Relaxed structures: Pnma IrGe(011) on F-43m TaRuSb(110)

2 cells of IrGe(011) on 3 of TaRuSb(110), with [01-1] along [1-1-2]; the film is strained by +4.6% and −4.3% in the plane and +0.4% along its normal. The learned potential PET-MAD placed the film on the substrate, for up to three pairs of terminations. DFT then relaxed up to 6 Å on each side of the interface, with the rest of the substrate held and the rest of the film rigid, and the same atoms of each slab alone.

The interface (32 Ge, 32 Ir, 33 Ru, 33 Sb and 33 Ta atoms), relaxed in r2SCAN+rVV10:
163
Lattice="4.342 6.1405 0 -8.684 6.1405 0 0 0 48" pbc="T T F"
Sb 0.003 2.966 6.682
Sb -4.339 9.106 6.682
Sb 0.003 9.106 6.682
Ru -6.508 4.646 6.994
Ru -2.166 4.646 6.994
Ru 2.176 4.646 6.994
Ta -8.682 6.138 6.994
Ta -4.34 6.138 6.994
Ta 0.002 6.138 6.994
Ru 0 1.496 9.035
Ta -2.169 3.086 8.965
Ta 2.173 3.086 8.965
Ru -4.342 7.636 9.035
Ru 0 7.636 9.035
Ta -2.169 9.227 8.965
Sb -6.513 6.159 9.089
Sb -2.171 6.159 9.089
Sb 2.171 6.159 9.089
Sb 0 3.068 11.177
Ru -6.513 4.607 11.212
Ru -2.171 4.607 11.212
Ru 2.171 4.607 11.212
Ta -4.34 6.13 11.223
Ta 0.002 6.13 11.223
Sb -4.342 9.208 11.177
Sb 0 9.208 11.177
Ta -4.34 12.27 11.223
Ru 0 1.535 13.362
Ta -2.171 3.07 13.362
Ta 2.171 3.07 13.362
Sb -6.513 6.141 13.362
Sb -2.171 6.141 13.362
Sb 2.171 6.141 13.362
Ru -4.342 7.676 13.362
Ru 0 7.676 13.362
Ta -2.171 9.211 13.362
Ta 0 0 15.533
Sb -4.342 3.07 15.533
Sb 0 3.07 15.533
Ru -6.513 4.605 15.533
Ru -2.171 4.605 15.533
Ru 2.171 4.605 15.533
Ta -4.342 6.141 15.533
Ta 0 6.141 15.533
Sb -4.342 9.211 15.533
Ru 0 1.535 17.704
Ta -2.171 3.07 17.704
Ta 2.171 3.07 17.704
Sb -6.513 6.141 17.704
Sb -2.171 6.141 17.704
Sb 2.171 6.141 17.704
Ru -4.342 7.676 17.704
Ru 0 7.676 17.704
Ta -2.171 9.211 17.704
Ta 0 0 19.875
Sb -4.342 3.07 19.875
Sb 0 3.07 19.875
Ru -6.513 4.605 19.875
Ru -2.171 4.605 19.875
Ru 2.171 4.605 19.875
Ta -4.342 6.141 19.875
Ta 0 6.141 19.875
Sb -4.342 9.211 19.875
Ru 0 1.535 22.046
Ta -2.171 3.07 22.046
Ta 2.171 3.07 22.046
Sb -6.513 6.141 22.046
Sb -2.171 6.141 22.046
Sb 2.171 6.141 22.046
Ru -4.342 7.676 22.046
Ru 0 7.676 22.046
Ta -2.171 9.211 22.046
Ta -0.004 0.004 24.228
Sb -0.002 3.073 24.195
Ru -6.499 4.619 24.246
Ru -2.175 4.599 24.182
Ru 2.165 4.608 24.231
Ta -0.001 6.148 24.216
Ta -4.347 6.158 24.219
Sb -4.33 9.23 24.2
Sb -0.009 9.209 24.213
Ru 0.001 1.518 26.337
Ta -2.182 3.014 26.333
Sb -2.176 6.136 26.3
Ta 2.16 3.092 26.367
Sb 2.144 6.147 26.417
Sb -6.482 6.192 26.415
Ru -0.056 7.682 26.406
Ru -4.296 7.753 26.399
Ta -2.156 9.296 26.437
Ru -2.177 4.467 28.366
Sb -4.379 9.425 28.373
Sb 0.134 3.005 28.473
Sb -0.064 9.246 28.53
Ru 2.15 4.755 28.64
Ta -0.193 6.073 28.606
Ta -4.065 6.156 28.596
Ru -6.502 4.833 28.66
Ta -0.079 0.131 28.781
Ge -5.893 7.069 30.242
Ge 1.812 6.658 30.322
Ge -1.168 4.263 30.626
Ge -2.703 9.563 30.617
Ir -3.363 7.236 30.688
Ir -3.139 2.921 30.813
Ir -0.573 1.844 30.878
Ir -5.202 9.337 30.936
Ir -5.068 4.831 31.127
Ir -0.67 6.63 31.074
Ir -7.651 5.774 31.213
Ir 1.147 4.46 31.375
Ge -2.916 5.324 32.22
Ge -7.175 8.229 32.216
Ge 3.234 5.437 32.269
Ge -0.861 8.769 32.259
Ge -1.66 2.171 33.198
Ge -4.347 8.698 33.261
Ge -5.965 5.291 33.362
Ge 0.053 5.596 33.353
Ir 0.381 3.306 34.139
Ir 0.445 7.899 34.146
Ir -3.918 6.461 34.201
Ir -3.894 11.011 34.166
Ir -2.042 4.487 34.373
Ir -6.384 7.551 34.436
Ir -2.023 9.055 34.398
Ir 2.341 6.011 34.465
Ge 0.02 1.043 35.303
Ge -4.316 4.078 35.288
Ge -1.655 6.791 35.296
Ge -5.97 9.857 35.295
Ge -0.562 3.73 36.414
Ge -4.904 6.8 36.414
Ge 1.113 7.153 36.409
Ge -3.229 10.223 36.409
Ir -2.847 3.315 37.27
Ir 1.476 4.861 37.274
Ir -7.189 6.385 37.27
Ir -2.866 7.931 37.274
Ir -0.915 1.444 37.531
Ir -5.257 4.515 37.531
Ir -0.927 6.063 37.533
Ir -5.269 9.134 37.533
Ge 1.169 2.526 38.43
Ge 3.743 5.315 38.428
Ge -3.172 5.597 38.43
Ge -0.599 8.386 38.428
Ge -2.102 2.575 39.527
Ge 0.534 5.318 39.53
Ge -6.444 5.646 39.527
Ge -3.808 8.389 39.53
Ir -1.749 4.93 40.435
Ir 2.639 6.434 40.435
Ir -6.091 8 40.435
Ir -1.703 9.504 40.435
Ir 0.127 3.013 40.584
Ir -4.215 6.083 40.584
Ir 0.209 7.568 40.582
Ir -4.133 10.638 40.582
Ge -3.76 3.772 41.316
Ge 2.218 4.148 41.31
Ge -8.102 6.842 41.316
Ge -2.124 7.218 41.31

The strained slab of Pnma IrGe(011) alone (32 Ge and 32 Ir atoms), relaxed in r2SCAN+rVV10:
64
Lattice="4.342 6.1405 0 -8.684 6.1405 0 0 0 24" pbc="T T F"
Ge -1.174 3.968 6.588
Ge 1.537 6.657 6.587
Ge -5.516 7.038 6.588
Ge -2.805 9.727 6.587
Ir -0.728 1.65 7.255
Ir -5.07 4.72 7.255
Ir -0.796 6.305 7.255
Ir -5.138 9.375 7.255
Ir -3.2 2.804 7.449
Ir 1.116 4.358 7.447
Ir -7.542 5.875 7.449
Ir -3.226 7.429 7.446
Ge -2.856 5.156 8.311
Ge 3.218 5.466 8.31
Ge -7.198 8.226 8.311
Ge -1.124 8.536 8.31
Ge -1.714 2.174 9.423
Ge -6.056 5.244 9.423
Ge 0.026 5.548 9.422
Ge -4.316 8.618 9.422
Ir 0.362 3.274 10.334
Ir -3.98 6.344 10.334
Ir 0.37 7.873 10.331
Ir -3.972 10.943 10.331
Ir -2.057 4.464 10.553
Ir 2.299 5.988 10.551
Ir -6.399 7.534 10.553
Ir -2.043 9.058 10.551
Ge 0.007 0.966 11.445
Ge -4.335 4.036 11.445
Ge -1.687 6.769 11.447
Ge -6.029 9.839 11.447
Ge -0.604 3.672 12.559
Ge -4.946 6.742 12.559
Ge 1.071 7.095 12.555
Ge -3.271 10.165 12.555
Ir -2.889 3.257 13.416
Ir 1.434 4.802 13.42
Ir -7.231 6.327 13.416
Ir -2.908 7.872 13.42
Ir -0.957 1.386 13.677
Ir -5.299 4.456 13.677
Ir -0.969 6.005 13.679
Ir -5.311 9.075 13.679
Ge 1.127 2.468 14.575
Ge 3.701 5.257 14.574
Ge -3.215 5.538 14.575
Ge -0.641 8.327 14.574
Ge -2.144 2.517 15.673
Ge 0.492 5.26 15.676
Ge -6.487 5.587 15.673
Ge -3.85 8.33 15.676
Ir -1.791 4.871 16.581
Ir 2.597 6.376 16.581
Ir -6.133 7.941 16.581
Ir -1.745 9.446 16.581
Ir 0.084 2.954 16.73
Ir -4.258 6.025 16.73
Ir 0.167 7.509 16.728
Ir -4.175 10.579 16.728
Ge -3.802 3.714 17.462
Ge 2.176 4.09 17.455
Ge -8.144 6.784 17.462
Ge -2.166 7.16 17.455
